Relaxed crystal structures

Pt3Ga (P4/mbm), relaxed in PBE:
{"group": "P4/mbm", "cell": {"a": 5.543, "c": 7.992}, "sites": [["Ga", "4f", 0, 0.5, 0.2397], ["Pt", "4e", 0, 0, 0.2534], ["Pt", "4g", 0.2263, 0.7263, 0], ["Pt", "4h", 0.3059, 0.8059, 0.5]]}

Pt3Ga (I4/mcm), relaxed in PBE:
{"group": "I4/mcm", "cell": {"a": 5.542, "c": 8.001}, "sites": [["Ga", "4b", 0, 0.5, 0.25], ["Pt", "4a", 0, 0, 0.25], ["Pt", "8h", 0.2088, 0.7088, 0]]}

Pt3Ga (Imma), relaxed in PBE:
{"group": "Imma", "cell": {"a": 5.585, "b": 7.875, "c": 5.581}, "sites": [["Pt", "4e", 0, 0.25, 0.0406], ["Pt", "8g", 0.25, 0.5199, 0.25], ["Ga", "4e", 0, 0.25, 0.5037]]}

Pt7Ga3 (C2/m), relaxed in PBE:
{"group": "C2/m", "cell": {"a": 13.911, "b": 4.127, "c": 5.537, "beta": 104.87}, "sites": [["Ga", "2a", 0, 0, 0], ["Pt", "2c", 0, 0, 0.5], ["Pt", "4i", 0.5813, 0, 0.8563], ["Pt", "4i", 0.6243, 0, 0.3855], ["Pt", "4i", 0.2062, 0, 0.1353], ["Ga", "4i", 0.1927, 0, 0.6566]]}

Pt13Ga5 (C2/m), relaxed in PBE:
{"group": "C2/m", "cell": {"a": 24.751, "b": 4.07, "c": 5.549, "beta": 98.3}, "sites": [["Ga", "2a", 0, 0, 0], ["Pt", "2c", 0, 0, 0.5], ["Pt", "4i", 0.5661, 0, 0.7529], ["Pt", "4i", 0.5464, 0, 0.2406], ["Ga", "4i", 0.1115, 0, 0.5744], ["Pt", "4i", 0.1112, 0, 0.0738], ["Pt", "4i", 0.6592, 0, 0.4024], ["Pt", "4i", 0.6793, 0, 0.9142], ["Pt", "4i", 0.2264, 0, 0.65], ["Ga", "4i", 0.217, 0, 0.1706]]}

Pt5Ga2 (C2/m), relaxed in PBE:
{"group": "C2/m", "cell": {"a": 19.627, "b": 3.953, "c": 5.584, "beta": 96.34}, "sites": [["Pt", "2a", 0, 0, 0], ["Pt", "2c", 0, 0, 0.5], ["Ga", "4i", 0.5694, 0, 0.7707], ["Pt", "4i", 0.5732, 0, 0.2904], ["Pt", "4i", 0.1385, 0, 1.0238], ["Pt", "4i", 0.1555, 0, 0.5343], ["Pt", "4i", 0.719, 0, 0.838], ["Ga", "4i", 0.7089, 0, 0.3154]]}

Pt5Ga2 (P4/mmm), relaxed in PBE:
{"group": "P4/mmm", "cell": {"a": 3.951, "c": 7.247}, "sites": [["Pt", "1a", 0, 0, 0], ["Pt", "4i", 0, 0.5, 0.2715], ["Ga", "1c", 0.5, 0.5, 0], ["Ga", "1b", 0, 0, 0.5]]}

Pt7Ga3 (Pmc21), relaxed in PBE:
{"group": "Pmc2_1", "cell": {"a": 4.107, "b": 13.479, "c": 5.545}, "sites": [["Pt", "2a", 0, 0.021, 0.71], ["Ga", "2b", 0.5, 0.1061, 0.5233], ["Pt", "2b", 0.5, 0.0985, 0.0128], ["Pt", "2a", 0, 0.1828, 0.3129], ["Pt", "2a", 0, 0.2259, 0.8157], ["Pt", "2b", 0.5, 0.3083, 0.5185], ["Ga", "2b", 0.5, 0.2908, 0.0487], ["Pt", "2a", 0, 0.3936, 0.1986], ["Ga", "2a", 0, 0.4116, 0.6634], ["Pt", "2b", 0.5, 0.4769, 0.8991]]}
